Relaxed structures from a DFT study of V on Si's site at the Si core of the basal 30° Shockley partial in SiC (P63mc)

They can include metastable forms and reference structures, such as a clean host or a free molecule. Learned potentials proposed many of the starting structures, and made any amorphous part.

The defect in the dipole's cell (C448Si447V, charge -1, net moment 2 μB), relaxed in r2SCAN:
896
Lattice="19.1785 -20.1684 -0.681 18.2296 20.1684 0.7312 0 0 12.3107" pbc="T T T"
Si 11.869 0.265 0.047
Si 20.819 -2.199 0.133
C 15.396 -0.329 0.088
C 17.27 -17.955 0.192
Si 20.833 -17.333 0.195
C 20.887 -15.442 0.249
C 20.896 -5.353 0.242
Si 19.106 -4.728 0.229
C 19.052 -2.833 0.159
C 24.43 -2.799 0.186
Si 15.492 -2.218 0.194
Si 26.214 -2.14 0.199
C 15.552 -15.432 0.288
Si 19.111 -14.809 0.26
C 19.141 -12.912 0.291
C 24.502 -12.927 0.313
Si 15.583 -12.288 0.327
Si 20.924 -12.29 0.291
C 15.593 -10.401 0.326
C 20.932 -10.398 0.302
Si 17.369 -9.772 0.303
Si 22.713 -9.763 0.323
C 17.362 -7.878 0.285
C 22.705 -7.862 0.316
Si 15.583 -7.26 0.299
Si 20.919 -7.244 0.283
C 15.562 -5.374 0.272
Si 13.782 -4.755 0.312
Si 24.473 -4.696 0.277
C 13.742 -2.862 0.276
Si 10.25 -2.318 0.337
C 13.806 -12.899 0.367
C 10.257 -10.388 0.429
C 26.287 -10.405 0.383
Si 12.037 -9.774 0.377
Si 28.071 -9.768 0.449
C 12.033 -7.89 0.357
Si 10.253 -7.285 0.418
Si 26.283 -7.216 0.391
C 10.249 -5.412 0.422
C 26.275 -5.312 0.358
C 28.065 -7.859 0.475
Si 8.479 -4.784 0.496
Si 29.888 -4.677 0.541
C 8.487 -2.906 0.535
C 31.666 -5.345 0.594
C 29.919 -2.764 0.596
Si 4.997 -2.221 0.65
Si 8.667 0.248 0.592
C 3.219 -2.844 0.665
Si 31.756 -2.167 0.685
C 5.074 -0.327 0.748
C 31.945 -0.321 0.825
Si 3.324 0.313 0.776
Si 35.414 0.32 0.835
V 29.986 0.24 0.915
C 3.425 2.203 0.873
Si 7.05 2.787 0.937
C 8.848 2.115 0.989
Si 33.732 2.843 0.964
C 7.09 4.685 0.995
Si 5.302 5.338 0.964
Si 7.111 7.86 1.04
C 30.203 2.32 1.053
Si 28.498 2.976 1.149
Si 10.698 5.297 1.122
Si 32.013 5.374 1.074
C 10.69 7.21 1.123
C 28.478 4.844 1.169
Si 26.709 5.427 1.244
C 26.704 7.306 1.234
Si 12.473 7.853 1.205
Si 28.487 7.904 1.175
C 12.464 9.752 1.215
Si 24.927 10.4 1.229
C 24.928 12.282 1.224
Si 12.468 12.929 1.246
C 24.995 2.258 1.318
C 12.498 4.683 1.258
C 23.181 4.756 1.324
Si 16.079 5.35 1.328
Si 21.406 5.373 1.344
C 16.053 7.245 1.283
C 21.383 7.266 1.31
Si 17.829 7.876 1.304
Si 23.154 7.897 1.285
C 17.818 9.765 1.292
C 23.149 9.778 1.267
Si 14.247 10.392 1.261
Si 19.597 10.4 1.292
C 14.251 12.292 1.281
C 19.603 12.293 1.299
Si 17.826 12.917 1.307
Si 23.158 12.909 1.27
C 17.851 14.806 1.338
C 23.173 14.792 1.301
Si 16.077 15.442 1.337
Si 21.409 15.432 1.336
Si 25.068 0.358 1.441
C 14.342 2.19 1.423
C 19.707 2.216 1.429
Si 12.525 2.786 1.354
Si 17.92 2.837 1.428
Si 23.225 2.867 1.373
C 17.866 4.726 1.359
C 16.129 17.336 1.397
Si 17.917 17.966 1.415
C 23.337 -0.296 1.525
Si 19.809 0.321 1.535
C 18.003 19.861 1.494
C 18.06 -0.321 1.575
Si 14.454 0.299 1.601
C 19.932 -17.958 1.72
Si 18.163 -17.329 1.738
C 16.394 -2.845 1.733
C 21.728 -2.822 1.695
Si 18.151 -2.21 1.686
Si 23.501 -2.18 1.689
C 12.664 -0.351 1.695
C 18.216 -15.438 1.794
Si 16.444 -14.806 1.826
Si 21.791 -14.815 1.797
C 21.819 -12.916 1.828
Si 18.251 -12.29 1.835
Si 23.605 -12.294 1.85
C 18.26 -10.4 1.84
Si 20.038 -9.767 1.838
C 14.695 -7.879 1.848
C 20.03 -7.871 1.824
Si 18.248 -7.252 1.816
C 18.225 -5.364 1.78
C 23.58 -5.335 1.819
Si 16.442 -4.738 1.793
Si 21.782 -4.717 1.775
C 27.192 -2.737 1.814
Si 12.829 -2.234 1.808
C 16.471 -12.91 1.857
Si 12.925 -12.275 1.917
C 12.928 -10.394 1.908
C 23.609 -10.398 1.868
Si 14.702 -9.771 1.868
Si 25.393 -9.761 1.913
C 25.386 -7.852 1.919
Si 12.913 -7.266 1.884
Si 23.597 -7.23 1.86
C 12.894 -5.378 1.868
Si 11.114 -4.758 1.944
Si 27.186 -4.658 1.901
Si 9.365 -9.774 1.976
C 9.362 -7.897 1.963
Si 7.589 -7.276 2.023
Si 28.965 -7.221 2.03
C 7.598 -5.399 2.046
C 28.974 -5.317 2.048
C 11.067 -2.831 1.951
Si 5.838 -4.749 2.105
Si 7.664 -2.259 2.117
Si 32.578 -4.719 2.158
C 5.876 -2.856 2.163
C 32.63 -2.831 2.227
Si 2.345 -2.208 2.215
Si 29.03 -2.166 2.18
C 7.827 -0.367 2.195
Si 34.423 -2.194 2.264
C 2.42 -0.313 2.292
Si 0.665 0.319 2.314
Si 6.025 0.287 2.277
C 34.524 -0.301 2.37
Si 32.745 0.331 2.383
Si 27.653 0.548 2.381
C 6.126 2.175 2.444
Si 4.343 2.82 2.429
C 32.846 2.225 2.501
C 4.395 4.713 2.487
Si 9.781 2.727 2.619
Si 31.086 2.869 2.565
C 9.792 4.645 2.625
C 31.131 4.768 2.63
Si 8.001 5.309 2.559
C 8.008 7.22 2.584
C 29.162 -0.377 2.658
C 27.613 2.372 2.708
Si 29.371 5.42 2.696
C 29.376 7.302 2.707
Si 9.793 7.849 2.652
C 9.787 9.753 2.678
Si 11.569 10.393 2.744
Si 25.854 2.92 2.827
C 25.825 4.796 2.801
Si 13.396 5.329 2.799
Si 24.055 5.398 2.847
C 13.376 7.23 2.76
C 24.042 7.284 2.823
Si 15.155 7.866 2.81
Si 20.494 7.885 2.847
Si 25.817 7.905 2.779
C 15.144 9.758 2.805
C 20.486 9.771 2.83
C 25.814 9.781 2.761
Si 16.925 10.395 2.828
Si 22.262 10.403 2.81
C 11.569 12.299 2.77
C 16.932 12.291 2.841
C 22.267 12.292 2.811
Si 15.151 12.917 2.829
Si 20.494 12.916 2.839
C 11.608 2.135 2.896
C 22.356 2.231 2.932
C 15.192 4.713 2.868
C 20.527 4.737 2.895
Si 18.747 5.361 2.891
C 18.721 7.255 2.85
C 15.177 14.807 2.86
C 20.516 14.802 2.869
Si 18.747 15.438 2.886
C 18.794 17.331 2.944
C 26.036 -0.24 2.974
Si 22.447 0.336 3.047
C 17.039 2.206 2.976
Si 15.241 2.824 2.951
Si 20.579 2.848 2.954
C 15.405 -0.334 3.132
C 20.699 -0.311 3.094
Si 17.152 0.311 3.09
C 19.049 -2.833 3.24
Si 20.815 -2.198 3.214
C 17.272 -17.954 3.27
Si 20.835 -17.333 3.27
C 20.888 -15.442 3.326
Si 19.112 -14.809 3.337
C 15.563 -5.375 3.347
C 20.895 -5.353 3.321
Si 19.105 -4.728 3.308
C 13.743 -2.866 3.333
C 24.444 -2.786 3.262
Si 15.493 -2.222 3.259
Si 26.236 -2.111 3.275
Si 11.793 0.255 3.296
C 15.555 -15.43 3.366
C 13.809 -12.895 3.448
C 19.141 -12.913 3.369
C 24.5 -12.924 3.391
Si 15.586 -12.286 3.404
Si 20.925 -12.29 3.369
C 15.594 -10.4 3.401
C 20.932 -10.398 3.38
Si 17.369 -9.771 3.38
Si 22.713 -9.764 3.4
C 12.033 -7.89 3.435
C 17.362 -7.877 3.361
C 22.704 -7.863 3.394
Si 15.583 -7.26 3.377
Si 20.918 -7.244 3.362
C 26.28 -5.304 3.434
Si 13.783 -4.757 3.385
Si 24.479 -4.688 3.355
C 10.256 -10.387 3.508
C 26.288 -10.406 3.461
Si 12.037 -9.774 3.453
Si 28.071 -9.768 3.526
Si 10.253 -7.286 3.487
Si 26.284 -7.212 3.467
C 10.248 -5.415 3.493
C 28.066 -7.858 3.551
Si 8.476 -4.79 3.585
Si 29.899 -4.709 3.628
C 8.474 -2.916 3.646
Si 10.229 -2.316 3.598
C 31.676 -5.362 3.673
C 3.22 -2.844 3.736
C 29.949 -2.831 3.703
Si 4.998 -2.221 3.719
Si 31.747 -2.187 3.77
C 5.083 -0.326 3.791
Si 3.328 0.312 3.833
Si 8.594 0.262 3.841
C 31.858 -0.293 3.933
Si 35.423 0.322 3.912
C 3.428 2.202 3.947
Si 30.094 0.35 4.042
Si 7.036 2.803 4.022
Si 33.737 2.846 4.037
Si 5.299 5.343 4.042
C 8.813 2.138 4.085
C 30.205 2.244 4.122
C 7.082 4.695 4.074
Si 7.111 7.86 4.117
C 10.219 -0.506 4.16
Si 28.476 2.925 4.231
C 28.486 4.805 4.248
Si 10.7 5.297 4.196
Si 32.02 5.382 4.152
C 10.691 7.21 4.199
C 12.504 4.688 4.33
Si 26.714 5.415 4.321
C 26.709 7.297 4.311
Si 12.473 7.852 4.282
Si 28.488 7.907 4.253
C 12.465 9.752 4.292
C 23.149 9.778 4.344
Si 14.249 10.389 4.338
Si 24.927 10.401 4.306
C 24.929 12.283 4.301
Si 12.473 12.92 4.324
Si 23.158 12.91 4.346
C 24.997 2.264 4.394
Si 12.538 2.796 4.426
Si 23.227 2.866 4.449
C 17.865 4.725 4.438
C 23.182 4.755 4.402
Si 16.077 5.348 4.406
Si 21.406 5.373 4.421
C 16.052 7.245 4.361
C 21.384 7.266 4.388
Si 17.828 7.876 4.382
Si 23.155 7.897 4.363
C 17.818 9.765 4.37
Si 19.597 10.399 4.37
C 14.255 12.287 4.358
C 19.603 12.292 4.377
Si 17.827 12.916 4.385
C 17.852 14.805 4.416
C 23.174 14.793 4.373
Si 16.079 15.441 4.413
Si 21.409 15.432 4.411
Si 25.116 0.371 4.494
C 14.358 2.191 4.495
C 19.704 2.216 4.509
Si 17.917 2.835 4.507
C 16.133 17.334 4.474
Si 17.92 17.966 4.493
C 23.362 -0.287 4.588
Si 19.799 0.32 4.616
C 18.007 19.86 4.574
C 18.042 -0.32 4.657
Si 14.538 0.297 4.663
C 19.935 -17.959 4.797
Si 18.166 -17.33 4.816
C 16.383 -2.842 4.811
C 21.732 -2.819 4.77
Si 18.144 -2.208 4.765
Si 23.506 -2.172 4.761
C 12.848 -0.366 4.751
C 18.217 -15.438 4.872
Si 16.446 -14.805 4.904
Si 21.788 -14.811 4.875
C 16.472 -12.91 4.935
C 21.817 -12.914 4.906
Si 18.251 -12.29 4.913
Si 23.605 -12.294 4.928
C 18.26 -10.4 4.918
C 23.61 -10.397 4.946
Si 14.707 -9.776 4.946
Si 20.038 -9.768 4.916
C 14.706 -7.891 4.925
C 20.029 -7.871 4.902
Si 18.246 -7.252 4.894
Si 23.598 -7.23 4.936
C 12.928 -5.417 4.945
C 18.222 -5.363 4.859
C 23.581 -5.336 4.892
Si 16.437 -4.737 4.871
Si 21.784 -4.716 4.851
C 27.2 -2.729 4.892
Si 12.874 -2.261 4.882
Si 12.925 -12.273 4.994
C 12.928 -10.393 4.986
Si 25.393 -9.761 4.99
C 9.364 -7.889 5.042
C 25.387 -7.85 4.996
Si 12.93 -7.286 4.962
Si 11.154 -4.837 5.018
Si 27.19 -4.656 4.978
C 11.168 -3.007 5.021
Si 9.366 -9.77 5.055
Si 7.588 -7.277 5.102
Si 28.964 -7.228 5.11
C 7.59 -5.404 5.126
C 28.971 -5.33 5.128
Si 5.828 -4.755 5.183
Si 32.583 -4.724 5.233
C 5.843 -2.869 5.242
Si 7.602 -2.251 5.199
Si 29.032 -2.14 5.217
C 32.641 -2.831 5.3
Si 2.353 -2.208 5.292
Si 34.433 -2.2 5.34
C 7.615 -0.357 5.295
C 2.44 -0.313 5.369
C 34.532 -0.306 5.438
Si 0.675 0.318 5.392
Si 5.929 0.303 5.368
Si 32.776 0.331 5.464
C 6.102 2.189 5.524
Si 4.333 2.832 5.509
C 29.175 -0.262 5.558
C 32.851 2.223 5.575
Si 31.097 2.866 5.645
C 4.388 4.721 5.565
Si 8.002 5.31 5.635
Si 9.8 2.74 5.687
C 9.797 4.652 5.702
C 31.13 4.757 5.697
C 8.008 7.22 5.662
Si 9.793 7.848 5.729
C 27.593 2.372 5.784
Si 29.373 5.419 5.767
C 13.374 7.228 5.838
C 29.378 7.299 5.78
C 9.787 9.752 5.755
C 25.816 9.781 5.838
Si 11.569 10.391 5.822
C 11.569 12.296 5.848
C 10.245 -0.515 5.9
Si 25.842 2.926 5.904
C 15.19 4.712 5.949
C 25.823 4.798 5.881
Si 13.394 5.326 5.88
Si 24.054 5.4 5.925
C 18.722 7.255 5.928
C 24.042 7.285 5.9
Si 15.154 7.865 5.888
Si 20.495 7.885 5.925
Si 25.819 7.904 5.856
C 15.144 9.757 5.884
C 20.486 9.771 5.908
Si 16.925 10.394 5.906
Si 22.263 10.403 5.888
C 16.932 12.29 5.919
C 22.268 12.293 5.889
Si 15.153 12.915 5.907
Si 20.495 12.916 5.917
C 15.18 14.805 5.938
C 20.518 14.803 5.947
C 25.951 -0.286 6.043
C 11.639 2.154 5.956
C 22.361 2.23 6.01
Si 15.237 2.823 6.031
Si 20.582 2.847 6.032
C 20.529 4.736 5.972
Si 18.748 5.361 5.968
Si 18.749 15.438 5.964
C 18.799 17.331 6.022
Si 22.462 0.335 6.116
C 17.036 2.206 6.059
C 15.396 -0.329 6.243
C 20.709 -0.311 6.167
Si 11.869 0.265 6.202
Si 17.148 0.312 6.188
Si 27.597 0.552 6.154
C 17.272 -17.956 6.347
Si 20.834 -17.332 6.35
C 19.051 -2.833 6.314
C 24.431 -2.801 6.338
Si 15.492 -2.218 6.349
Si 20.818 -2.199 6.289
Si 26.212 -2.137 6.348
C 15.554 -15.432 6.443
C 20.888 -15.441 6.404
Si 19.113 -14.809 6.416
C 19.142 -12.912 6.447
Si 20.925 -12.29 6.447
C 17.362 -7.878 6.44
Si 20.918 -7.244 6.438
C 15.562 -5.374 6.428
C 20.896 -5.353 6.397
Si 19.106 -4.728 6.385
Si 24.474 -4.696 6.431
C 13.742 -2.862 6.432
C 13.807 -12.9 6.523
C 24.501 -12.928 6.469
Si 15.585 -12.288 6.482
C 15.593 -10.401 6.482
C 20.932 -10.398 6.458
C 26.287 -10.407 6.538
Si 12.037 -9.773 6.533
Si 17.369 -9.772 6.458
Si 22.713 -9.763 6.478
C 12.033 -7.89 6.513
C 22.705 -7.862 6.471
Si 15.582 -7.26 6.455
Si 26.284 -7.212 6.544
C 26.279 -5.302 6.51
Si 13.782 -4.755 6.468
Si 10.25 -2.318 6.493
C 10.257 -10.389 6.584
Si 28.07 -9.77 6.604
C 28.065 -7.862 6.63
Si 10.253 -7.285 6.574
C 10.249 -5.412 6.577
C 31.674 -5.355 6.749
Si 8.479 -4.784 6.651
Si 29.895 -4.701 6.694
C 8.487 -2.906 6.691
Si 8.667 0.248 6.747
C 3.22 -2.844 6.82
C 29.943 -2.81 6.751
Si 4.997 -2.221 6.805
Si 31.756 -2.192 6.841
C 5.075 -0.327 6.903
Si 3.325 0.313 6.931
C 31.893 -0.298 6.988
Si 35.421 0.321 6.99
C 3.426 2.203 7.028
Si 30.157 0.345 7.064
C 8.848 2.115 7.144
Si 7.05 2.787 7.093
Si 33.738 2.844 7.118
Si 5.302 5.338 7.119
C 30.21 2.246 7.187
C 7.09 4.684 7.151
Si 32.017 5.374 7.23
Si 7.111 7.859 7.195
Si 28.485 2.967 7.303
C 28.493 4.827 7.323
Si 10.698 5.296 7.277
C 10.69 7.21 7.278
Si 28.49 7.903 7.33
C 12.498 4.683 7.414
Si 26.714 5.418 7.399
C 16.053 7.245 7.439
C 26.709 7.298 7.389
Si 12.473 7.852 7.361
Si 23.156 7.896 7.441
C 12.465 9.751 7.37
C 17.818 9.765 7.448
C 23.149 9.777 7.422
Si 14.249 10.389 7.416
Si 19.597 10.399 7.448
Si 24.927 10.399 7.384
C 14.254 12.288 7.436
C 24.928 12.281 7.379
Si 12.472 12.922 7.401
Si 23.158 12.909 7.425
C 25.001 2.251 7.475
Si 12.525 2.786 7.51
Si 23.229 2.863 7.53
C 17.866 4.726 7.515
C 23.184 4.753 7.48
Si 16.079 5.349 7.483
Si 21.407 5.372 7.499
C 21.385 7.265 7.466
Si 17.829 7.876 7.46
C 19.603 12.292 7.455
Si 17.827 12.916 7.463
C 17.853 14.804 7.493
C 23.174 14.792 7.456
Si 16.08 15.439 7.492
Si 21.409 15.432 7.492
Si 25.084 0.349 7.596
C 14.342 2.19 7.578
C 19.707 2.216 7.585
Si 17.92 2.837 7.583
C 16.134 17.333 7.553
Si 17.921 17.965 7.571
C 18.006 19.86 7.649
C 18.061 -0.321 7.731
C 23.346 -0.297 7.683
Si 19.811 0.321 7.692
C 21.729 -2.822 7.849
Si 18.152 -2.209 7.842
Si 23.502 -2.182 7.843
C 12.664 -0.351 7.85
Si 14.454 0.299 7.756
C 19.933 -17.958 7.874
Si 18.165 -17.328 7.895
C 18.217 -15.438 7.949
C 18.225 -5.364 7.936
Si 16.442 -4.738 7.948
Si 21.782 -4.718 7.929
C 16.394 -2.845 7.888
Si 16.445 -14.806 7.982
Si 21.791 -14.815 7.953
C 16.472 -12.911 8.011
C 21.819 -12.916 7.984
Si 18.251 -12.29 7.991
Si 23.605 -12.294 8.005
C 18.26 -10.4 7.996
C 23.609 -10.398 8.023
Si 14.702 -9.771 8.024
Si 20.038 -9.768 7.993
C 14.695 -7.879 8.003
C 20.03 -7.871 7.979
Si 12.913 -7.266 8.04
Si 18.248 -7.252 7.972
Si 23.597 -7.231 8.014
C 12.894 -5.378 8.023
C 23.58 -5.337 7.972
C 27.206 -2.725 7.966
Si 12.829 -2.234 7.963
Si 12.925 -12.275 8.072
C 12.928 -10.395 8.063
Si 9.365 -9.775 8.132
Si 25.393 -9.762 8.067
C 9.362 -7.897 8.118
C 25.386 -7.853 8.071
Si 11.114 -4.758 8.1
Si 27.191 -4.657 8.055
C 11.067 -2.831 8.106
Si 7.589 -7.276 8.178
Si 28.964 -7.227 8.185
C 7.598 -5.4 8.201
C 28.973 -5.327 8.199
Si 5.838 -4.75 8.26
Si 32.579 -4.722 8.313
C 5.876 -2.855 8.319
Si 7.664 -2.259 8.272
Si 29.059 -2.158 8.285
C 32.633 -2.828 8.38
Si 2.346 -2.208 8.37
Si 34.43 -2.2 8.42
C 7.827 -0.367 8.35
C 2.423 -0.313 8.447
Si 6.025 0.287 8.432
C 34.528 -0.306 8.517
Si 0.668 0.319 8.469
Si 27.648 0.542 8.514
C 29.292 -0.297 8.573
Si 32.766 0.327 8.557
C 6.126 2.175 8.6
Si 4.343 2.82 8.584
C 4.395 4.713 8.642
C 32.849 2.22 8.653
Si 31.094 2.859 8.733
Si 8.001 5.309 8.714
C 8.008 7.22 8.739
Si 9.781 2.727 8.775
C 9.792 4.645 8.78
C 31.128 4.753 8.775
Si 9.793 7.849 8.807
C 9.787 9.752 8.833
C 27.625 2.365 8.867
Si 29.373 5.417 8.855
C 13.376 7.23 8.915
C 29.378 7.298 8.861
Si 25.82 7.902 8.935
C 25.815 9.778 8.915
Si 11.569 10.391 8.899
C 11.569 12.296 8.925
Si 25.86 2.914 8.985
C 15.192 4.713 9.023
C 25.83 4.79 8.957
Si 13.396 5.329 8.955
Si 18.747 5.361 9.046
Si 24.058 5.395 9.003
C 18.722 7.255 9.006
C 24.044 7.282 8.978
Si 15.155 7.866 8.966
Si 20.495 7.884 9.002
C 15.144 9.758 8.961
C 20.486 9.771 8.985
Si 16.925 10.395 8.984
Si 22.262 10.403 8.965
C 16.932 12.291 8.997
C 22.267 12.291 8.967
Si 15.152 12.916 8.985
Si 20.495 12.915 8.994
C 15.178 14.806 9.015
C 20.516 14.802 9.025
Si 18.748 15.437 9.042
C 11.608 2.135 9.052
C 17.039 2.206 9.132
C 22.359 2.229 9.088
Si 15.241 2.824 9.106
Si 20.58 2.847 9.11
C 20.528 4.736 9.05
C 18.796 17.33 9.099
C 26.059 -0.253 9.151
Si 17.152 0.311 9.245
Si 22.455 0.334 9.205
C 15.405 -0.334 9.287
C 20.704 -0.311 9.25
C 17.272 -17.954 9.423
Si 20.835 -17.333 9.426
C 19.051 -2.833 9.395
C 24.443 -2.791 9.413
Si 15.493 -2.222 9.414
Si 20.817 -2.199 9.369
Si 26.235 -2.127 9.434
C 15.554 -15.431 9.519
C 20.888 -15.442 9.482
Si 19.112 -14.81 9.493
C 19.141 -12.913 9.524
C 24.499 -12.924 9.546
Si 20.924 -12.29 9.524
C 20.932 -10.398 9.535
Si 17.369 -9.771 9.535
C 17.362 -7.878 9.516
C 22.705 -7.863 9.549
Si 15.583 -7.261 9.532
Si 20.918 -7.244 9.517
C 15.563 -5.375 9.502
C 20.896 -5.353 9.476
Si 13.783 -4.757 9.54
Si 19.105 -4.728 9.464
Si 24.478 -4.692 9.507
C 13.743 -2.866 9.488
Si 11.793 0.255 9.451
C 13.808 -12.898 9.598
Si 15.585 -12.288 9.558
C 15.593 -10.401 9.556
C 26.288 -10.406 9.616
Si 12.037 -9.774 9.609
Si 22.713 -9.764 9.556
C 12.033 -7.891 9.59
Si 10.253 -7.287 9.642
Si 26.283 -7.216 9.619
C 10.248 -5.415 9.648
C 26.278 -5.311 9.582
C 10.256 -10.387 9.662
Si 28.071 -9.769 9.682
C 28.066 -7.859 9.707
Si 8.476 -4.79 9.74
C 31.671 -5.357 9.826
Si 29.891 -4.706 9.772
C 8.474 -2.916 9.801
C 29.933 -2.824 9.828
Si 10.229 -2.316 9.753
C 3.22 -2.844 9.892
Si 4.998 -2.221 9.875
Si 31.743 -2.187 9.927
C 5.083 -0.326 9.947
Si 3.328 0.312 9.989
Si 8.594 0.262 9.996
C 31.864 -0.297 10.079
Si 30.096 0.341 10.136
Si 35.427 0.322 10.067
C 3.428 2.202 10.103
C 8.813 2.138 10.241
Si 7.036 2.803 10.178
Si 33.736 2.845 10.2
C 7.082 4.695 10.23
Si 5.299 5.343 10.198
C 10.219 -0.506 10.315
C 30.209 2.236 10.272
Si 32.018 5.376 10.308
Si 7.111 7.86 10.272
Si 28.483 2.923 10.393
C 28.489 4.804 10.404
Si 10.7 5.297 10.351
C 10.691 7.21 10.355
Si 12.473 7.852 10.438
Si 28.489 7.906 10.409
C 12.465 9.752 10.448
C 25.001 2.262 10.55
C 12.504 4.688 10.485
Si 26.717 5.413 10.479
C 16.052 7.245 10.517
C 21.384 7.265 10.543
C 26.71 7.296 10.467
Si 17.828 7.876 10.538
Si 23.155 7.897 10.518
C 17.818 9.765 10.525
C 23.15 9.778 10.499
Si 14.249 10.39 10.494
Si 19.597 10.399 10.526
Si 24.927 10.401 10.461
C 14.253 12.289 10.514
C 19.603 12.292 10.533
C 24.929 12.283 10.455
Si 12.471 12.922 10.479
Si 17.826 12.916 10.541
Si 23.158 12.91 10.501
C 23.174 14.793 10.529
Si 12.538 2.796 10.581
Si 23.23 2.864 10.605
C 17.865 4.725 10.593
C 23.183 4.754 10.556
Si 16.077 5.348 10.562
Si 21.407 5.373 10.576
C 17.852 14.805 10.572
Si 16.079 15.44 10.571
Si 21.409 15.432 10.567
C 16.133 17.333 10.631
Si 17.92 17.966 10.649
C 23.372 -0.289 10.748
Si 25.129 0.369 10.665
C 14.358 2.191 10.65
C 19.704 2.215 10.663
Si 17.917 2.835 10.662
C 18.01 19.86 10.726
C 18.042 -0.32 10.811
Si 14.538 0.297 10.818
Si 19.799 0.32 10.77
C 21.734 -2.819 10.925
Si 18.144 -2.208 10.92
Si 23.509 -2.175 10.917
C 12.848 -0.366 10.906
C 19.934 -17.959 10.953
Si 18.164 -17.331 10.973
C 18.216 -15.438 11.027
Si 21.788 -14.812 11.031
Si 18.246 -7.252 11.05
C 18.222 -5.363 11.014
C 23.582 -5.336 11.048
Si 16.437 -4.737 11.027
Si 21.785 -4.716 11.007
C 16.383 -2.842 10.967
C 27.168 -2.765 11.044
Si 12.874 -2.261 11.037
Si 16.443 -14.806 11.06
C 16.471 -12.91 11.089
C 21.817 -12.914 11.062
Si 12.925 -12.275 11.149
Si 18.25 -12.29 11.068
Si 23.605 -12.294 11.084
C 12.929 -10.394 11.141
C 18.259 -10.4 11.073
C 23.609 -10.398 11.102
Si 14.707 -9.777 11.101
Si 20.038 -9.768 11.071
Si 25.393 -9.761 11.145
C 14.706 -7.892 11.08
C 20.029 -7.871 11.057
Si 12.93 -7.286 11.117
Si 23.598 -7.231 11.091
C 12.928 -5.417 11.1
Si 27.176 -4.671 11.133
Si 9.366 -9.77 11.21
C 9.365 -7.889 11.197
C 25.387 -7.852 11.15
Si 11.154 -4.837 11.174
C 11.168 -3.007 11.176
Si 7.588 -7.277 11.257
Si 28.964 -7.223 11.266
C 7.59 -5.404 11.281
C 28.969 -5.322 11.281
Si 5.828 -4.755 11.339
Si 28.984 -2.161 11.324
Si 32.579 -4.72 11.388
C 5.843 -2.869 11.398
Si 7.601 -2.251 11.354
Si 2.352 -2.208 11.448
C 32.633 -2.833 11.451
Si 34.427 -2.194 11.494
C 7.615 -0.357 11.451
C 2.439 -0.313 11.524
C 29.029 -0.325 11.459
Si 0.673 0.318 11.548
Si 5.928 0.303 11.523
C 34.539 -0.302 11.582
Si 32.769 0.329 11.632
C 6.101 2.189 11.68
C 32.85 2.224 11.729
Si 4.332 2.832 11.665
C 4.388 4.721 11.72
Si 9.8 2.74 11.842
Si 31.087 2.851 11.825
C 31.13 4.76 11.846
Si 8.002 5.31 11.791
C 8.008 7.221 11.817
C 27.593 2.38 11.941
C 9.797 4.652 11.857
Si 29.374 5.419 11.926
C 29.378 7.301 11.936
Si 9.793 7.849 11.885
C 9.787 9.753 11.911
C 25.821 4.801 12.036
Si 13.394 5.326 12.036
C 13.374 7.228 11.994
Si 15.154 7.866 12.044
Si 25.818 7.906 12.011
C 15.143 9.758 12.039
C 25.815 9.782 11.992
Si 11.569 10.393 11.977
Si 22.263 10.403 12.043
C 11.568 12.299 12.003
C 22.268 12.293 12.044
C 10.245 -0.515 12.055
C 11.639 2.154 12.111
Si 25.845 2.929 12.06
C 15.19 4.712 12.104
C 20.529 4.736 12.127
Si 18.748 5.361 12.123
Si 24.053 5.401 12.08
C 18.722 7.255 12.083
C 24.041 7.286 12.055
Si 20.495 7.885 12.079
C 20.486 9.771 12.063
Si 16.925 10.395 12.062
C 16.931 12.29 12.075
Si 15.151 12.917 12.062
Si 20.495 12.916 12.072
C 15.177 14.806 12.093
C 20.518 14.803 12.102
Si 18.748 15.438 12.12
C 25.965 -0.276 12.229
Si 27.632 0.551 12.247
C 17.036 2.206 12.213
C 22.36 2.23 12.164
Si 15.237 2.823 12.187
Si 20.581 2.847 12.186
C 18.798 17.332 12.177
C 20.707 -0.311 12.321
Si 17.147 0.312 12.342
Si 22.459 0.335 12.27
